Relaxed structures: Pmmn Cu3Sn(100) on I4/mcm Mo5Si3(101)

2 cells of Cu3Sn(100) on 1 of Mo5Si3(101), with [011] along [1-1-1]; the film is strained by +1.3% and −1.1% in the plane and +0.1% along its normal. The learned potential PET-MAD placed the film on the substrate, for up to three pairs of terminations. DFT then relaxed up to 6 Å on each side of the interface, with the rest of the substrate held and the rest of the film rigid, and the same atoms of each slab alone.

The interface (36 Cu, 30 Mo, 18 Si and 12 Sn atoms), relaxed in r2SCAN+rVV10:
96
Lattice="7.2378 0 0 0.8266 7.1904 0 0 0 38.4" pbc="T T F"
Mo 3.924 6.407 6.998
Si 0.824 2.881 7.204
Si 4.524 3.94 7.228
Mo 0.645 0.376 7.36
Mo 6.766 5.128 7.452
Si 5.258 0.384 7.588
Mo 3.126 1.823 7.74
Mo 2.204 4.797 8.164
Mo 6.033 2.496 8.765
Si 3.06 7.007 9.319
Mo 5.086 5.521 9.441
Mo 7.744 6.927 9.523
Si 3.746 3.345 9.596
Mo 1.382 2.195 9.747
Si 7.331 4.357 9.932
Mo 4.254 0.913 10.352
Mo 2.345 4.998 10.981
Si 6.513 1.524 11.384
Mo 5.246 3.683 11.633
Mo 6.924 6.182 11.748
Si 2.905 2.59 11.769
Mo 1.537 0.379 11.86
Si 4.367 6.053 12.107
Mo 0.552 3.382 12.502
Mo 4.408 1.04 13.171
Si 1.419 5.56 13.566
Mo 3.425 4.054 13.827
Si 2.06 1.838 13.927
Mo 6.1 5.441 13.934
Mo 6.944 0.771 14.011
Si 5.682 2.925 14.288
Mo 3.435 6.618 14.637
Mo 0.724 3.53 15.351
Si 4.84 0.031 15.784
Mo 3.591 2.221 15.952
Si 1.257 1.083 16.116
Mo 5.23 4.719 16.137
Mo 0.737 6.083 16.164
Si 2.709 4.569 16.499
Mo 6.161 1.922 16.768
Mo 3.559 6.79 17.602
Si 7.023 4.104 17.812
Mo 1.777 2.589 18.158
Si 0.383 0.393 18.321
Mo 6.203 6.475 18.32
Mo 4.444 4.033 18.353
Si 4.154 1.541 18.511
Mo 1.803 5.154 18.862
Cu 6.305 2.097 19.448
Cu 3.848 5.714 20.421
Sn 1.97 0.895 20.571
Cu 3.503 3.144 20.563
Sn 6.166 4.649 20.567
Cu 7.708 6.894 20.588
Cu 4.592 0.447 20.656
Cu 1.045 3.268 20.755
Sn 1.807 5.382 22.458
Cu 0.313 0.984 22.71
Sn 4.981 1.887 22.735
Cu 4.385 4.516 22.698
Cu 2.347 2.725 22.829
Cu 6.447 6.358 22.761
Cu 4.007 7.006 22.77
Cu 7.083 3.524 22.884
Cu 4.584 0.249 24.904
Sn 1.975 1.114 24.891
Cu 6.623 2.038 24.904
Cu 3.811 3.132 24.907
Cu 1.355 3.864 24.914
Sn 5.979 4.779 24.931
Cu 3.355 5.627 24.851
Cu 7.896 6.693 24.876
Sn 4.974 1.846 27.03
Sn 1.769 5.442 27.03
Cu 0.325 0.94 27.065
Cu 2.373 2.764 27.066
Cu 7.146 3.468 27.077
Cu 4.357 4.535 27.065
Cu 6.405 6.359 27.066
Cu 3.94 7.064 27.077
Cu 4.591 0.318 29.193
Sn 1.952 1.179 29.186
Cu 6.534 2.053 29.195
Cu 3.884 3.071 29.177
Cu 1.385 3.914 29.193
Sn 5.984 4.774 29.186
Cu 3.328 5.649 29.195
Cu 7.916 6.666 29.177
Cu 0.308 0.925 31.243
Cu 2.391 2.783 31.242
Cu 4.34 4.521 31.243
Cu 6.423 6.379 31.242
Cu 7.127 3.494 31.252
Cu 3.921 7.089 31.252
Sn 4.975 1.846 31.579
Sn 1.77 5.441 31.579

The strained slab of Pmmn Cu3Sn(100) alone (36 Cu and 12 Sn atoms), relaxed in r2SCAN+rVV10:
48
Lattice="7.2378 0 0 0.8266 7.1904 0 0 0 25.6" pbc="T T F"
Sn 1.965 1.149 7.177
Sn 5.997 4.745 7.178
Cu 4.553 0.218 7.496
Cu 6.626 2.067 7.496
Cu 3.845 3.099 7.462
Cu 1.348 3.814 7.496
Cu 3.42 5.662 7.496
Cu 7.877 6.695 7.463
Cu 0.38 0.953 9.542
Cu 2.341 2.701 9.542
Cu 4.412 4.547 9.542
Cu 6.373 6.296 9.542
Sn 4.972 1.835 9.554
Cu 7.085 3.524 9.579
Sn 1.766 5.431 9.554
Cu 3.879 7.12 9.579
Cu 4.561 0.219 11.697
Sn 1.968 1.145 11.736
Cu 6.625 2.059 11.697
Cu 3.804 3.145 11.689
Cu 1.356 3.814 11.697
Sn 6.001 4.74 11.736
Cu 3.419 5.654 11.697
Cu 7.835 6.741 11.689
Sn 4.968 1.841 13.828
Sn 1.762 5.436 13.828
Cu 0.318 0.934 13.862
Cu 2.366 2.758 13.864
Cu 7.139 3.463 13.875
Cu 4.351 4.53 13.862
Cu 6.399 6.354 13.864
Cu 3.933 7.058 13.875
Cu 4.584 0.313 15.991
Sn 1.945 1.173 15.984
Cu 6.527 2.048 15.993
Cu 3.877 3.065 15.975
Cu 1.378 3.908 15.991
Sn 5.978 4.768 15.984
Cu 3.322 5.643 15.993
Cu 7.909 6.66 15.975
Cu 0.301 0.92 18.041
Cu 2.384 2.778 18.04
Cu 7.12 3.489 18.05
Cu 4.333 4.515 18.041
Cu 6.416 6.373 18.04
Cu 3.914 7.084 18.05
Sn 4.968 1.84 18.376
Sn 1.763 5.436 18.376

The interface (36 Cu, 30 Mo, 18 Si and 12 Sn atoms), relaxed in r2SCAN+rVV10:
96
Lattice="7.2378 0 0 0.8266 7.1904 0 0 0 38.4" pbc="T T F"
Si 0.787 2.928 6.894
Si 4.502 4.052 7.025
Mo 0.52 0.455 7.129
Mo 6.793 5.144 7.195
Si 5.087 0.335 7.417
Mo 3.052 1.905 7.423
Mo 2.185 4.788 7.939
Mo 6.024 2.475 8.466
Si 3.071 6.999 8.872
Mo 5.095 5.503 9.17
Si 3.754 3.337 9.292
Mo 7.739 6.963 9.252
Mo 1.381 2.209 9.438
Si 7.333 4.35 9.621
Mo 4.235 0.894 10.012
Mo 2.342 4.992 10.674
Si 6.492 1.523 11.101
Mo 5.24 3.68 11.329
Mo 6.922 6.175 11.45
Mo 1.53 0.371 11.542
Si 2.902 2.582 11.459
Si 4.367 6.053 11.801
Mo 0.552 3.382 12.195
Mo 4.408 1.04 12.865
Si 1.419 5.56 13.26
Mo 3.423 4.043 13.507
Si 2.067 1.843 13.621
Mo 6.099 5.438 13.621
Mo 6.96 0.77 13.721
Si 5.683 2.925 13.967
Mo 3.434 6.619 14.336
Mo 0.706 3.53 15.07
Si 4.854 0.02 15.444
Mo 3.597 2.2 15.651
Si 1.257 1.087 15.803
Mo 5.26 4.693 15.85
Mo 0.731 6.105 15.869
Si 2.751 4.585 16.108
Mo 6.155 1.918 16.451
Mo 3.647 6.782 17.221
Si 6.955 4.12 17.646
Mo 1.757 2.618 17.788
Si 0.448 0.346 18.019
Mo 6.19 6.531 18.009
Mo 4.434 3.978 18.104
Si 4.032 1.527 18.26
Mo 1.866 5.157 18.439
Mo 6.328 2.057 19.136
Cu 2.085 0.595 19.711
Cu 6.194 4.675 20.126
Cu 3.78 5.469 20.307
Cu 4.148 2.899 20.581
Sn 1.505 3.483 20.622
Cu 0.933 6.203 20.593
Sn 4.859 0.162 20.728
Cu 0.268 1.294 21.244
Sn 5.897 3.043 22.614
Cu 3.266 4.02 22.721
Cu 5.217 5.659 22.737
Sn 2.663 6.71 22.655
Cu 3.768 1.438 22.804
Cu 7.769 4.923 22.819
Cu 6.356 0.141 22.959
Cu 1.423 2.312 23.025
Cu 7.005 1.765 24.93
Cu 4.244 2.855 24.926
Cu 6.258 4.637 24.91
Cu 3.808 5.374 24.924
Sn 4.821 0.136 25.017
Cu 2.266 1.03 24.965
Cu 1.051 6.424 25.002
Sn 1.654 3.798 25.057
Cu 6.49 0.366 27.136
Cu 3.703 1.431 27.147
Cu 1.238 2.135 27.134
Sn 5.876 3.055 27.1
Cu 3.284 3.961 27.136
Cu 7.735 5.027 27.147
Cu 5.271 5.73 27.134
Sn 2.67 6.65 27.1
Cu 6.967 1.832 29.247
Cu 3.762 5.427 29.247
Sn 4.867 0.129 29.256
Cu 2.227 0.986 29.265
Cu 4.314 2.848 29.262
Sn 1.661 3.724 29.256
Cu 6.259 4.581 29.265
Cu 1.108 6.444 29.262
Cu 6.511 0.381 31.312
Cu 3.726 1.41 31.322
Cu 1.222 2.119 31.313
Cu 3.306 3.976 31.312
Cu 7.758 5.005 31.322
Cu 5.254 5.715 31.313
Sn 5.875 3.056 31.648
Sn 2.67 6.651 31.648

The interface (36 Cu, 30 Mo, 18 Si and 12 Sn atoms), relaxed in r2SCAN+rVV10:
96
Lattice="7.2378 0 0 0.8266 7.1904 0 0 0 38.4" pbc="T T F"
Mo 5.937 2.335 6.806
Mo 3.893 6.493 7.332
Si 1.044 2.914 7.426
Si 4.407 4.053 7.633
Mo 0.631 0.463 7.75
Mo 6.782 4.979 7.828
Si 5.298 0.2 7.978
Mo 3.266 1.764 8.078
Mo 2.178 4.838 8.606
Mo 6.07 2.445 9.243
Si 3.087 7.01 9.704
Mo 5.104 5.493 9.844
Mo 7.76 6.93 9.937
Si 3.736 3.326 9.986
Mo 1.385 2.185 10.122
Si 7.346 4.36 10.36
Mo 4.258 0.912 10.768
Mo 2.355 4.995 11.407
Si 6.511 1.505 11.825
Mo 5.234 3.676 12.043
Si 2.893 2.58 12.157
Mo 6.925 6.175 12.157
Mo 1.537 0.379 12.271
Si 4.367 6.053 12.518
Mo 0.552 3.382 12.912
Mo 4.408 1.04 13.582
Si 1.428 5.567 13.957
Mo 3.433 4.048 14.245
Si 2.057 1.847 14.325
Mo 6.112 5.432 14.35
Mo 6.95 0.775 14.438
Si 5.708 2.912 14.704
Mo 3.446 6.616 15.038
Mo 0.744 3.561 15.79
Si 4.857 0.054 16.154
Mo 3.587 2.204 16.324
Si 1.234 1.071 16.492
Mo 5.29 4.664 16.562
Mo 0.74 6.094 16.585
Si 2.726 4.565 16.956
Mo 6.213 1.933 17.252
Mo 3.55 6.791 17.887
Mo 1.815 2.476 18.441
Si 7.136 4.115 18.389
Mo 6.191 6.418 18.621
Si 0.403 0.289 18.742
Mo 4.415 3.924 18.716
Si 4.142 1.436 18.799
Sn 6.206 2.113 20.646
Sn 3.104 5.534 20.557
Cu 1.593 0.98 20.744
Cu 1.005 3.886 20.653
Cu 3.389 2.727 20.792
Cu 5.837 4.806 20.785
Cu 4.215 0.222 20.862
Cu 7.674 6.536 20.852
Cu 4.203 4.239 22.836
Cu 1.464 5.306 22.822
Cu 3.435 7.078 22.839
Cu 0.161 0.668 22.942
Cu 4.601 1.728 22.927
Cu 6.686 3.575 22.92
Sn 1.995 2.614 22.957
Sn 6.067 6.224 22.999
Sn 3.067 5.501 25.039
Cu 4.057 0.331 25.07
Cu 1.629 0.978 25.065
Sn 6.262 1.932 25.056
Cu 3.669 2.845 25.071
Cu 0.871 3.931 25.076
Cu 5.648 4.595 25.08
Cu 7.74 6.428 25.072
Cu 0.167 0.647 27.237
Cu 4.617 1.714 27.224
Sn 2.028 2.621 27.19
Cu 6.665 3.538 27.226
Cu 4.199 4.243 27.237
Cu 1.411 5.31 27.224
Sn 6.06 6.216 27.19
Cu 3.459 7.134 27.226
Cu 4.143 0.25 29.337
Sn 6.244 1.953 29.346
Cu 0.938 3.845 29.337
Sn 3.038 5.548 29.346
Cu 1.644 1.093 29.352
Cu 3.588 2.828 29.355
Cu 5.677 4.688 29.352
Cu 7.62 6.423 29.355
Cu 0.148 0.673 31.412
Cu 4.599 1.7 31.403
Cu 6.682 3.558 31.402
Cu 4.18 4.269 31.412
Cu 1.394 5.295 31.403
Cu 3.476 7.153 31.402
Sn 2.029 2.62 31.738
Sn 6.061 6.216 31.738
